Relaxed structures from a DFT study of an O vacancy near the interface of nitrided SiO2 on the polar faces of 4H-SiC

They can include metastable forms and reference structures, such as a clean host or a free molecule. Learned potentials proposed many of the starting structures, and made any amorphous part.

A periodic cell (C83H3N13O61Si122), relaxed in HSE06:
282
Lattice="11.0972 0 0 -0.4268 11.089 0 -0.4669 -0.38 26.8402" pbc="T T T"
C 7.996 0.717 0.566
C 2.026 2.078 0.728
C 3.276 7.293 0.708
C 0.188 7.964 0.674
C 10.122 2.972 0.801
C 6.33 6.534 0.754
N 5.004 1.392 0.946
C 1.199 5.078 0.87
N 8.365 8.803 0.907
N 5.4 9.582 0.889
N 10.541 10.99 0.915
N 7.09 3.624 0.986
N 4.186 4.3 0.993
N 9.233 5.846 1.031
N 2.445 10.268 0.962
Si 9.73 1.157 1.323
Si 5.018 7.867 1.297
Si 1.982 8.565 1.333
Si 10.038 9.306 1.309
Si 7.099 10.024 1.278
Si 1.574 0.342 1.376
Si 6.681 1.917 1.363
Si 3.756 2.603 1.382
Si 0.757 3.351 1.434
Si 8.767 4.156 1.449
Si 5.835 4.793 1.447
Si 2.933 5.527 1.445
Si 8.034 7.095 1.424
Si 4.135 10.774 1.383
Si -0.173 6.269 1.472
C 9.682 1.151 3.224
C 4.986 7.786 3.21
C 1.985 8.509 3.232
C 10.12 9.253 3.219
C 7.123 10.044 3.201
C 1.574 0.393 3.263
C 6.707 1.87 3.254
C 3.708 2.604 3.274
C 0.74 3.348 3.301
C 8.825 4.102 3.313
C 5.85 4.843 3.312
C 2.873 5.574 3.308
C -0.127 6.303 3.325
C 7.969 7.072 3.294
C 4.137 10.746 3.266
Si 6.271 0.154 3.89
Si 3.282 0.882 3.903
Si 0.296 1.619 3.895
Si 8.403 2.367 3.899
Si 5.423 3.102 3.907
Si 2.447 3.84 3.923
Si 10.542 4.575 3.929
Si 7.55 5.343 3.932
Si 4.576 6.075 3.914
Si 1.583 6.799 3.915
Si 9.683 7.552 3.913
Si 6.69 8.312 3.872
Si 3.702 9.017 3.871
Si 0.717 9.751 3.88
Si 8.834 10.502 3.854
C 6.271 0.148 5.788
C 3.286 0.883 5.794
C 0.296 1.617 5.784
C 8.408 2.361 5.79
C 5.428 3.103 5.794
C 2.443 3.843 5.804
C 10.544 4.579 5.807
C 7.552 5.335 5.81
C 4.575 6.073 5.799
C 1.582 6.801 5.803
C 9.682 7.548 5.798
C 6.689 8.293 5.778
C 3.705 9.013 5.777
C 0.723 9.745 5.776
C 8.832 10.49 5.758
Si 1.577 0.379 6.4
Si 9.686 1.119 6.396
Si 6.703 1.87 6.419
Si 3.724 2.609 6.414
Si 0.731 3.345 6.412
Si 8.829 4.094 6.409
Si 5.847 4.833 6.425
Si 2.871 5.572 6.417
Si -0.133 6.314 6.412
Si 7.973 7.06 6.421
Si 4.989 7.793 6.421
Si 2.003 8.522 6.424
Si 10.113 9.268 6.412
Si 7.124 10.009 6.409
Si 4.136 10.738 6.415
C 1.581 0.371 8.279
C 9.686 1.111 8.274
C 6.703 1.87 8.308
C 3.73 2.611 8.291
C 0.732 3.344 8.292
C 8.823 4.096 8.28
C 5.844 4.829 8.312
C 2.874 5.57 8.295
C -0.137 6.316 8.288
C 7.977 7.052 8.313
C 4.988 7.784 8.311
C 2.002 8.518 8.321
C 10.116 9.268 8.306
C 7.124 10.002 8.302
C 4.136 10.733 8.311
Si -0.12 -0.099 8.934
Si 7.983 0.636 8.932
Si 4.994 1.372 8.938
Si 2.032 2.084 8.886
Si 10.089 2.844 8.864
Si 7.128 3.6 8.936
Si 4.141 4.334 8.948
Si 1.16 5.103 8.889
Si 9.264 5.811 8.933
Si 6.269 6.553 8.945
Si 8.41 8.779 8.938
Si 5.417 9.501 8.945
Si 3.284 7.286 8.956
Si 0.288 8.028 8.95
Si 2.426 10.242 8.954
C 2.043 2.071 10.745
C 10.081 2.839 10.712
C 1.162 5.113 10.748
C -0.111 -0.093 10.838
C 7.986 0.638 10.828
C 4.99 1.37 10.832
C 7.135 3.602 10.829
C 9.269 5.804 10.833
C 6.273 6.549 10.84
C 8.413 8.784 10.831
C 5.411 9.487 10.845
C 4.144 4.333 10.856
C 3.277 7.274 10.862
C 0.277 8.021 10.858
C 2.42 10.233 10.863
Si 0.729 3.339 11.139
Si 9.706 1.148 11.433
Si 6.698 1.877 11.437
Si 8.863 4.067 11.438
Si 7.989 7.052 11.435
Si 7.118 10.003 11.449
Si 1.587 0.398 11.502
Si 3.702 2.604 11.459
Si 5.863 4.826 11.479
Si 2.841 5.544 11.488
Si -0.124 6.28 11.488
Si 4.983 7.754 11.494
Si 1.982 8.499 11.485
Si 10.117 9.284 11.474
Si 4.137 10.729 11.458
C 0.731 3.33 12.863
C 9.726 1.172 13.331
C 6.682 1.885 13.305
C 7.999 7.062 13.299
C 7.11 10.01 13.332
C 4.135 10.711 13.346
C 3.685 2.614 13.367
C 8.901 4.049 13.357
C 5.905 4.832 13.394
C 2.821 5.503 13.423
C -0.132 6.254 13.441
C 4.965 7.719 13.417
C 1.964 8.486 13.37
C 10.113 9.313 13.383
C 1.59 0.418 13.491
Si 6.256 0.16 13.934
Si 0.357 1.842 13.887
Si 8.405 2.355 13.925
Si 2.208 3.737 13.878
Si -0.375 4.383 13.893
Si 7.665 5.335 13.922
Si 3.681 8.982 13.927
Si 8.805 10.552 13.936
Si 3.334 0.889 14
Si 5.42 3.125 13.986
Si 9.677 7.587 13.96
Si 6.698 8.265 13.965
Si 4.546 5.955 14.058
Si 1.564 6.733 14.078
Si 0.717 9.744 14.072
C 0.733 3.3 15.176
H 6.714 8.267 15.445
O 7.965 5.464 15.533
O 3.481 8.942 15.549
O 3.645 0.964 15.622
O 8.389 2.175 15.564
O 8.561 10.726 15.571
N 6.307 0.4 15.676
N 5.375 3.091 15.746
O 4.531 5.646 15.696
N 9.509 7.786 15.675
N 0.737 9.428 15.821
N 1.632 6.795 15.854
Si 7.927 0.735 16.183
Si 5.065 1.451 16.28
H 0.718 3.271 16.264
Si 2.132 8.433 16.29
Si 8.995 6.327 16.431
Si 5.018 4.475 16.734
O 10.364 5.446 16.688
Si -0.615 8.78 16.712
Si 0.615 6.253 17.169
O 6.143 5.168 17.677
O 0.037 7.676 17.722
O 7.928 0.808 17.763
O 8.235 6.769 17.758
O 2.601 8.405 17.815
O 4.936 1.483 17.896
O 3.972 3.899 17.876
O 9.798 9.689 17.866
Si 6.9 6.305 18.528
O 1.169 5.639 18.587
Si 4.03 2.534 18.762
O 5.986 7.621 18.757
O 0.284 0.655 18.864
O 2.537 1.947 18.918
Si 7.626 0.344 19.267
O 6.048 10.29 19.343
Si 10.022 10.472 19.261
Si 2.477 8.82 19.356
O 2.071 10.384 19.369
Si 1.748 0.718 19.561
O 9.001 -0.265 19.82
Si 5.553 8.796 19.789
O 7.472 5.669 19.891
Si 0.692 6.333 20.016
O 3.955 8.738 19.999
O 7.407 1.707 20.105
O 10.16 6.103 20.113
O 1.425 7.804 20.076
O 4.625 2.66 20.253
O -0.359 9.848 20.616
Si 8.813 5.443 20.767
O 8.917 3.82 21.004
O 1.5 0.874 21.165
O 6.236 8.418 21.192
Si 7.903 2.599 21.376
O 1.213 5.636 21.388
Si 5.128 2.454 21.774
Si 0.282 10.713 21.856
O 6.531 3.246 21.959
O 5.459 0.906 22.177
O 8.55 6.197 22.161
O 7.998 9.987 22.325
O 8.557 1.591 22.464
Si 6.826 8.904 22.611
O 10.659 0.148 22.845
O 3.995 2.973 22.784
O 1.335 9.927 22.803
Si 1.299 5.744 22.993
Si 9.075 0.176 23.057
Si 7.675 6.835 23.355
O 5.648 9.711 23.402
O 1.88 4.339 23.506
O 2.336 6.888 23.464
Si 5.423 0.087 23.581
O 6.417 5.847 23.665
O -0.094 6.077 23.733
O 3.877 -0.003 23.967
Si 3.23 3.643 24.024
Si 2.062 10.328 24.2
O 8.694 -0.035 24.634
O 8.66 6.854 24.647
O 4.255 4.697 24.697
O 4.546 7.352 24.719
O 6.213 0.845 24.789
Si 5.303 5.916 24.819
Si 2.94 7.492 24.822
Si 10.051 6.14 25.043
O 2.409 8.986 25.009
O 1.554 0.207 25.089
O 2.701 2.569 25.11
O -0.002 2.308 25.235
O 8.313 2.35 25.329
O 9.801 4.568 25.441
Si 7.661 0.853 25.53
Si 1.45 1.71 25.689
Si 9.729 2.986 25.82
O -0.329 7.162 26.119
O 6.111 5.907 26.212
O 2.54 6.645 26.153
H 0.769 4.715 26.619

A periodic cell (C166H6N26O123Si244), relaxed in HSE06:
565
Lattice="10.6704 11.089 0 -11.524 11.089 0 -0.4669 -0.38 26.8402" pbc="T T T"
C -3.533 11.797 0.558
C 7.571 11.792 0.572
C 3.281 7.285 0.716
C 0.204 7.949 0.693
C -9.486 13.154 0.74
C 1.596 13.158 0.722
C 2.86 18.385 0.701
C -0.235 19.044 0.68
C -0.963 2.94 0.822
C -4.762 6.52 0.758
C -1.403 14.055 0.803
C -5.189 17.615 0.766
C 1.214 5.062 0.893
N -2.724 8.791 0.908
N 8.369 8.793 0.916
N -5.691 9.571 0.892
N 5.404 9.572 0.897
N -0.554 10.979 0.914
N 10.546 10.976 0.926
N 4.58 12.471 0.948
C 0.776 16.159 0.865
N -1.849 5.827 1.029
N -8.647 10.254 0.965
N 2.449 10.258 0.966
N -6.516 12.471 0.952
N -4.432 14.705 0.995
N 6.671 14.701 0.991
N -7.332 15.379 1.003
N 3.765 15.379 0.991
N -2.288 16.926 1.037
Si -6.072 7.859 1.302
Si 5.022 7.859 1.304
Si 1.989 8.555 1.347
Si -1.052 9.294 1.31
Si -3.994 10.013 1.274
Si 7.102 10.014 1.284
Si -1.795 12.238 1.317
Si 9.307 12.227 1.338
Si 1.56 19.644 1.339
Si -1.481 20.384 1.318
Si 0.768 3.335 1.449
Si -3.053 7.08 1.417
Si -6.958 10.763 1.386
Si 4.138 10.765 1.388
Si -9.944 11.418 1.383
Si 1.148 11.421 1.375
Si -4.842 12.998 1.369
Si 6.257 12.995 1.368
Si -7.761 13.683 1.392
Si 3.331 13.683 1.378
Si 0.331 14.433 1.432
Si 2.512 16.611 1.434
Si -3.485 18.175 1.432
Si -2.32 4.139 1.45
Si 2.943 5.518 1.458
Si -0.162 6.254 1.486
Si -2.756 15.237 1.455
Si -5.684 15.874 1.455
Si 5.415 15.87 1.451
Si -0.596 17.349 1.475
C -6.106 7.777 3.212
C 4.99 7.778 3.216
C 1.99 8.501 3.243
C -0.973 9.244 3.221
C -3.969 10.035 3.199
C 7.126 10.034 3.207
C -1.841 12.232 3.221
C 9.257 12.227 3.236
C 1.561 19.589 3.236
C -1.401 20.332 3.226
C 0.746 3.337 3.313
C -2.267 4.091 3.315
C 2.88 5.567 3.32
C -0.122 6.292 3.335
C -3.122 7.061 3.291
C -6.956 10.737 3.268
C 4.14 10.738 3.27
C -9.946 11.472 3.269
C 1.149 11.474 3.263
C 6.283 12.949 3.257
C -4.814 12.95 3.258
C -7.81 13.685 3.282
C 3.283 13.685 3.271
C 0.316 14.43 3.299
C -2.696 15.184 3.317
C -5.67 15.925 3.319
C 5.427 15.922 3.314
C 2.451 16.657 3.302
C -0.55 17.384 3.327
C -3.55 18.153 3.301
Si 0.3 1.608 3.902
Si 2.453 3.832 3.932
Si -0.551 4.565 3.936
Si -3.543 5.333 3.932
Si 4.581 6.068 3.922
Si 1.588 6.792 3.923
Si -1.411 7.544 3.915
Si -4.401 8.303 3.871
Si 6.694 8.304 3.878
Si -7.391 9.009 3.873
Si 3.706 9.01 3.878
Si 0.72 9.744 3.883
Si -2.26 10.494 3.853
Si 8.836 10.491 3.862
Si -5.248 11.234 3.891
Si 5.847 11.235 3.894
Si -8.237 11.962 3.908
Si 2.857 11.964 3.904
Si -0.129 12.701 3.892
Si -3.118 13.447 3.901
Si 7.979 13.446 3.904
Si -6.097 14.184 3.913
Si 4.998 14.183 3.908
Si 2.024 14.923 3.92
Si -0.979 15.657 3.93
Si -3.97 16.424 3.938
Si 4.153 17.156 3.913
Si 1.16 17.88 3.915
Si -1.837 18.633 3.918
Si 0.294 20.831 3.885
C 0.299 1.61 5.79
C 2.446 3.837 5.811
C -0.55 4.572 5.813
C -3.542 5.328 5.811
C 4.579 6.067 5.806
C 1.585 6.795 5.809
C -1.412 7.541 5.8
C -4.405 8.286 5.777
C 6.691 8.287 5.782
C -7.389 9.006 5.779
C 3.708 9.007 5.783
C 0.725 9.74 5.779
C -2.262 10.484 5.758
C 8.834 10.483 5.765
C -5.25 11.23 5.79
C 5.846 11.231 5.792
C -8.235 11.965 5.798
C 2.861 11.966 5.795
C -0.129 12.701 5.783
C -3.113 13.443 5.791
C 7.983 13.443 5.794
C -6.092 14.186 5.799
C 5.003 14.186 5.795
C 2.018 14.927 5.802
C -0.977 15.662 5.808
C -3.969 16.418 5.814
C 4.151 17.155 5.798
C 1.159 17.883 5.803
C -1.838 18.63 5.801
C 0.299 20.827 5.78
Si 0.734 3.338 6.416
Si -2.266 4.087 6.412
Si 2.874 5.567 6.422
Si -0.131 6.308 6.416
Si -3.121 7.053 6.423
Si -6.105 7.787 6.42
Si 4.992 7.788 6.425
Si 2.005 8.517 6.428
Si -0.982 9.262 6.414
Si -3.969 10.002 6.409
Si 7.126 10.002 6.413
Si -6.957 10.731 6.417
Si 4.138 10.732 6.418
Si -9.944 11.461 6.404
Si 1.152 11.463 6.401
Si -1.835 12.202 6.396
Si 9.261 12.201 6.4
Si -4.818 12.951 6.421
Si 6.278 12.952 6.422
Si -7.797 13.692 6.418
Si 3.299 13.693 6.414
Si 0.308 14.427 6.411
Si -2.692 15.176 6.41
Si -5.673 15.916 6.429
Si 5.423 15.916 6.425
Si 2.447 16.655 6.417
Si -0.556 17.396 6.413
Si -3.547 18.143 6.424
Si 1.579 19.604 6.426
Si -1.408 20.35 6.416
C -1.409 1.106 8.277
C 0.735 3.339 8.295
C -2.272 4.092 8.283
C -5.251 4.824 8.312
C 2.877 5.565 8.299
C -0.135 6.312 8.291
C -3.117 7.047 8.315
C -6.106 7.779 8.311
C 4.991 7.78 8.315
C -9.092 8.513 8.322
C 2.004 8.514 8.325
C -0.979 9.263 8.308
C -3.971 9.996 8.303
C 7.125 9.997 8.305
C -6.958 10.728 8.313
C 4.138 10.729 8.314
C -9.94 11.455 8.282
C 1.156 11.456 8.281
C -1.835 12.194 8.274
C -4.818 12.953 8.309
C 6.278 12.954 8.31
C -7.791 13.694 8.294
C 3.305 13.695 8.292
C 0.309 14.428 8.292
C -2.697 15.18 8.281
C -5.677 15.913 8.315
C 2.451 16.653 8.295
C -0.561 17.4 8.288
C -3.544 18.137 8.315
C -1.405 20.352 8.308
Si -1.006 2.84 8.866
Si -3.968 3.595 8.937
Si 1.163 5.099 8.891
Si -1.83 5.806 8.935
Si -4.826 6.548 8.945
Si -2.685 8.774 8.941
Si 8.412 8.775 8.939
Si -5.677 9.496 8.947
Si 5.419 9.497 8.947
Si -11.641 10.986 8.935
Si -0.544 10.985 8.935
Si -3.538 11.719 8.934
Si 7.559 11.72 8.934
Si -6.527 12.456 8.939
Si 4.569 12.457 8.94
Si -9.489 13.169 8.887
Si 1.608 13.169 8.886
Si -1.432 13.928 8.864
Si -4.393 14.684 8.936
Si 3.716 15.418 8.949
Si 0.736 16.187 8.889
Si -2.257 16.896 8.932
Si -5.253 17.638 8.946
Si -7.81 7.28 8.956
Si 3.287 7.282 8.959
Si 0.29 8.024 8.953
Si -8.668 10.236 8.954
Si 2.428 10.237 8.956
Si -7.38 15.418 8.95
Si -0.135 19.112 8.951
C -1.013 2.836 10.714
C 1.165 5.11 10.75
C -9.478 13.157 10.746
C 1.619 13.156 10.746
C -1.44 13.924 10.712
C 0.738 16.198 10.749
C -3.96 3.598 10.831
C -1.826 5.801 10.835
C -4.822 6.544 10.84
C -2.683 8.78 10.833
C -5.684 9.483 10.846
C 5.413 9.484 10.845
C -11.632 10.993 10.838
C -0.536 10.992 10.84
C -3.536 11.723 10.829
C 7.561 11.724 10.829
C -6.532 12.455 10.832
C 4.565 12.455 10.834
C -4.386 14.687 10.828
C -2.252 16.891 10.832
C -5.249 17.636 10.84
C -3.109 19.87 10.83
C -7.818 7.27 10.862
C 3.279 7.271 10.864
C 0.278 8.018 10.861
C -8.674 10.229 10.864
C 2.422 10.229 10.866
C -7.377 15.419 10.856
C 3.72 15.418 10.857
C -0.147 19.107 10.857
Si 0.732 3.336 11.139
Si 0.305 14.424 11.14
Si -1.389 1.145 11.433
Si -2.232 4.063 11.438
Si -3.107 7.048 11.436
Si 7.119 10 11.449
Si -1.816 12.234 11.434
Si -4.824 12.963 11.437
Si 6.272 12.963 11.439
Si -2.658 15.154 11.434
Si -3.533 18.139 11.433
Si -5.233 4.822 11.48
Si 2.843 5.542 11.489
Si -0.121 6.277 11.489
Si -6.112 7.75 11.494
Si 4.985 7.752 11.493
Si -9.113 8.496 11.483
Si 1.983 8.496 11.487
Si -0.98 9.281 11.477
Si -3.978 10 11.452
Si -6.957 10.726 11.459
Si 4.138 10.726 11.46
Si -9.934 11.485 11.5
Si 1.162 11.484 11.503
Si -7.82 13.69 11.459
Si 3.277 13.69 11.461
Si -5.659 15.912 11.477
Si 2.417 16.63 11.489
Si -0.549 17.366 11.486
Si -1.405 20.37 11.471
C 0.733 3.329 12.863
C 0.306 14.417 12.863
C -1.37 1.17 13.331
C -3.099 7.058 13.299
C -3.989 10.009 13.337
C 7.111 10.009 13.332
C -6.961 10.712 13.347
C 4.135 10.71 13.349
C -1.798 12.261 13.331
C -4.841 12.974 13.304
C 6.257 12.973 13.307
C -3.523 18.151 13.296
C -2.195 4.047 13.357
C -5.192 4.829 13.396
C 2.823 5.501 13.424
C -0.129 6.251 13.442
C -6.13 7.717 13.416
C 4.967 7.721 13.414
C -9.131 8.484 13.367
C 1.965 8.484 13.372
C -0.987 9.312 13.387
C -7.837 13.702 13.365
C 3.26 13.701 13.369
C -2.621 15.139 13.351
C -5.617 15.921 13.39
C 2.395 16.59 13.425
C -0.557 17.341 13.438
C -1.409 20.402 13.378
C -9.932 11.507 13.487
C 1.163 11.505 13.492
Si 0.359 1.84 13.885
Si -2.691 2.353 13.925
Si 2.21 3.735 13.877
Si -0.373 4.381 13.893
Si -3.432 5.331 13.923
Si -7.415 8.982 13.922
Si 3.681 8.981 13.929
Si -2.296 10.555 13.943
Si 8.806 10.551 13.933
Si 5.829 11.248 13.935
Si -5.269 11.251 13.94
Si -0.07 12.93 13.887
Si -3.119 13.448 13.919
Si 1.781 14.825 13.879
Si -0.801 15.472 13.89
Si -3.857 16.424 13.918
Si -1.421 7.581 13.957
Si -4.399 8.264 13.966
Si 6.699 8.265 13.963
Si -8.189 11.978 13.999
Si 2.907 11.977 14.002
Si -6.103 14.217 13.983
Si 4.994 14.213 13.989
Si -1.845 18.677 13.956
Si -6.549 5.954 14.06
Si 4.55 5.96 14.05
Si 1.566 6.732 14.082
Si -10.379 9.745 14.064
Si 0.716 9.741 14.072
Si 1.137 17.821 14.076
C 0.735 3.297 15.175
C 0.304 14.39 15.176
H -4.384 8.261 15.446
H 6.715 8.264 15.443
O -3.136 5.455 15.535
O -7.614 8.943 15.543
O -3.555 16.554 15.527
O -2.707 2.173 15.564
O 3.481 8.939 15.552
O -2.549 10.743 15.576
O 8.56 10.724 15.568
O -7.883 12.059 15.621
O 3.219 12.054 15.623
O -3.137 13.282 15.557
O 4.542 5.669 15.688
N -1.592 7.773 15.671
N -5.224 11.503 15.682
N 5.879 11.489 15.676
N -6.153 14.192 15.742
O 4.112 16.738 15.7
N -2.012 18.882 15.669
N 0.735 9.422 15.818
N 4.951 14.182 15.751
N 0.312 20.523 15.811
N 1.635 6.794 15.861
N 1.201 17.887 15.852
Si -3.604 11.849 16.186
Si 7.5 11.822 16.18
H 0.721 3.268 16.263
Si -8.968 8.437 16.277
Si 2.131 8.435 16.296
Si 4.638 12.542 16.282
Si -6.468 12.556 16.283
H 0.288 14.362 16.264
Si -2.102 6.315 16.431
Si -2.53 17.425 16.425
O -0.73 5.439 16.688
Si -0.617 8.766 16.7
Si -6.511 15.581 16.723
Si 4.594 15.567 16.741
O -1.164 16.545 16.696
Si -1.041 19.882 16.704
Si 0.616 6.249 17.173
Si 0.185 17.355 17.172
O -4.96 5.172 17.699
O 0.034 7.672 17.722
O -5.389 16.259 17.683
O -3.305 17.876 17.738
O -0.393 18.781 17.717
O -2.855 6.751 17.764
O -8.502 8.409 17.801
O 2.587 8.432 17.825
O -1.328 9.672 17.837
O 7.501 11.892 17.761
O -3.611 11.965 17.765
O -7.589 15.02 17.839
O -6.615 12.606 17.899
O 4.503 12.573 17.898
O 3.54 14.988 17.875
O -1.71 20.805 17.855
Si -4.195 6.316 18.539
Si -4.643 17.423 18.509
O 1.163 5.635 18.595
O 0.736 16.754 18.597
O -5.102 7.645 18.736
O 5.957 7.645 18.717
Si -7.522 13.671 18.748
O -0.11 11.707 18.803
Si 3.6 13.625 18.765
O 0.251 0.695 18.892
O 2.11 13.037 18.94
O -9.007 13.074 18.935
Si -1.069 10.463 19.217
Si -8.627 8.858 19.329
O -5.034 10.329 19.317
O 6.017 10.293 19.331
O -9.054 10.415 19.318
Si 10.012 10.486 19.261
Si 7.182 11.42 19.259
Si -3.884 11.48 19.27
Si 2.474 8.82 19.374
O 2.096 10.39 19.427
Si -9.796 11.835 19.562
Si 1.316 11.802 19.567
Si -5.548 8.836 19.741
Si 5.54 8.796 19.78
O 8.55 10.795 19.813
O -2.497 10.868 19.777
O -3.629 5.712 19.922
O -4.071 16.849 19.896
Si 0.689 6.327 20.025
O 3.948 8.714 20.018
O -7.143 8.801 19.953
Si 0.26 17.473 20.014
O -0.941 6.097 20.129
O 1.42 7.798 20.083
O -4.093 12.827 20.136
O 6.96 12.776 20.102
O -1.375 17.299 20.103
O 1.01 18.934 20.073
O -6.91 13.862 20.224
O 4.202 13.759 20.251
O -0.372 9.819 20.57
O -0.791 20.946 20.611
Si -2.714 16.617 20.742
Si -2.283 5.418 20.772
O -2.587 14.994 20.907
O -2.188 3.788 20.95
O 6.248 8.419 21.171
O -4.895 8.463 21.161
O -10.015 11.957 21.173
O 0.988 11.968 21.157
Si -3.6 13.801 21.346
Si -3.203 2.582 21.361
O 1.215 5.631 21.397
O 0.762 16.768 21.388
Si -6.391 13.689 21.741
Si 0.218 10.693 21.829
Si 4.697 13.551 21.773
Si -10.822 10.712 21.857
O -4.979 14.47 21.893
O 6.105 14.333 21.951
O -2.516 6.086 22.214
O -3.461 10.405 22.163
O 5.02 12.004 22.183
O -6.067 12.154 22.167
O -2.981 17.304 22.17
O 7.995 9.981 22.325
Si -4.467 9.202 22.512
O 8.119 12.674 22.46
O -2.882 12.919 22.502
Si 6.816 8.903 22.601
O -0.446 0.153 22.84
O -9.783 9.918 22.814
O 1.281 9.937 22.791
O -0.983 11.157 22.78
O 3.557 14.074 22.774
O -7.517 14.193 22.766
Si 1.31 5.749 23
Si -2.542 11.419 23.006
Si 0.858 16.863 22.994
Si 8.641 11.26 23.056
O -5.735 9.818 23.289
O -3.729 8.137 23.427
O 5.63 9.71 23.38
Si -3.866 17.928 23.364
O 1.855 4.343 23.543
Si -3.345 6.585 23.485
O 2.366 6.878 23.461
O 1.443 15.452 23.489
O 1.882 18.014 23.469
Si 4.978 11.173 23.578
Si -6.212 11.329 23.552
O -4.677 5.691 23.677
O -5.125 16.94 23.676
O -0.538 17.176 23.736
O -0.072 6.096 23.755
O 3.426 11.077 23.949
O -7.767 11.309 23.897
Si 3.218 3.665 24.046
Si 2.775 14.728 24.013
Si 2.032 10.325 24.18
Si -9.027 10.364 24.182
O 8.256 11.044 24.631
O -2.892 11.109 24.573
O -6.515 7.3 24.654
O 3.794 15.754 24.729
O -2.88 17.942 24.657
O 4.232 4.712 24.752
Si -5.796 5.856 24.817
Si 5.297 5.922 24.841
O -2.438 6.527 24.799
O 4.548 7.365 24.75
Si -8.106 7.519 24.794
Si 2.94 7.496 24.829
O 5.775 11.918 24.795
O -5.366 11.97 24.793
O -8.509 9.056 24.95
O 2.383 8.983 24.988
Si -1.485 17.231 25.047
Si -0.956 6.041 25.109
O -9.975 11.238 25.147
O 1.097 11.285 25.079
O -8.835 13.643 25.1
O 2.234 13.645 25.081
O -0.011 2.182 25.24
O -0.462 13.379 25.23
O -2.777 2.335 25.346
O -3.249 13.46 25.356
O -1.728 15.657 25.444
O -1.111 4.467 25.492
Si 7.226 11.928 25.534
Si -3.907 11.961 25.523
Si 1.462 1.668 25.703
Si 0.995 12.786 25.682
Si -1.335 2.906 25.845
Si -1.816 14.075 25.824
O -0.293 7.138 26.142
O 2.127 17.798 26.137
O -0.76 18.249 26.124
O -5.003 5.875 26.217
O 2.533 6.652 26.16
O -5.402 16.995 26.223
H 0.795 4.687 26.645
H 0.338 15.797 26.614
